Crystal record: CuAl3As2S2 (P-4m2)

This crystal was derived from CuAl3As2Se2 (P-4m2; itself a constructed crystal) by replacing Se by S.

Method
Structure relaxed by r2SCAN in the program VASP. Relaxed separately: the hybrid HSE06 (VASP), PBEsol (VASP) and the machine-learned potential PET-OMat-S.

Computing times, on virtual CPUs of a shared Intel Xeon server
Method | k-points | One run
r2SCAN (VASP) | 6×6×2 | not given
r2SCAN (GPAW) | 6×6×2 | 2.5 min on 2 CPUs
PBEsol (VASP) | 6×6×2 | not given
SCAN+rVV10 (VASP) | 6×6×2 | not given
mBJ (VASP) | 6×6×2 | not given
DD-RSH-CAM (VASP) | 4×4×1 | not given
HSE06 (VASP) | 5×5×2 | not given
PET-OMat-S | n/a | under 1 s on 1 CPU
One run is the wall time to compute the 8-atom cell from scratch, at fixed geometry with those k-points, plus any analysis of its bands, orbitals and charges, which differs between methods. One run of DD-RSH-CAM (VASP) leaves out the run for its permittivity. Semilocal runs correct the energies, forces and stresses of HSE06 (VASP) for a coarse k-mesh, and a single run's time leaves them out.

The formation energy's elemental references include the S8 molecule. The HSE06 k-mesh is coarse, which can put its gap about 0.05 eV off.

Structure
data_CuAl3As2S2
_symmetry_space_group_name_H-M 'P-4m2'
_symmetry_Int_Tables_number 115
_cell_length_a 3.888
_cell_length_b 3.888
_cell_length_c 10.855
_cell_angle_alpha 90
_cell_angle_beta 90
_cell_angle_gamma 90
loop_
_atom_site_label
_atom_site_fract_x
_atom_site_fract_y
_atom_site_fract_z
Al1 0 0 0.5
Al2 0.5 0.5 0.2331
Cu1 0 0 0
As1 0 0.5 0.3658
S1 0.5 0 0.117

Cu has 4 S at 2.32 Å.

Properties
Property | Method and value
Band gap (eV) | r2SCAN gives 1.64, HSE06 gives 2.32, PBEsol gives 1.14
Formation energy (eV/atom) | r2SCAN gives −0.771, HSE06 gives −0.770, PBEsol gives −0.600, PET-OMat-S gives −0.616
Volume per atom (Å³) | r2SCAN gives 20.51, HSE06 gives 20.69, PBEsol gives 20.40, PET-OMat-S gives 21.01
Bulk modulus (GPa) | r2SCAN gives 82, PBEsol gives 80, PET-OMat-S gives 72
Harmonic-mean electron mass (m_e) | PBEsol gives 0.195
Harmonic-mean hole mass (m_e) | r2SCAN gives 0.59, HSE06 gives 0.44, PBEsol gives 0.43

In r2SCAN the gap is direct; the valence edge is mainly Cu d and S p; the conduction edge is mainly Al s and S s. mBJ in the program VASP disagrees on the harmonic-mean hole mass, giving 0.89 m_e.

Stability
At 0 K, PBEsol finds no imaginary vibration at the zone centre.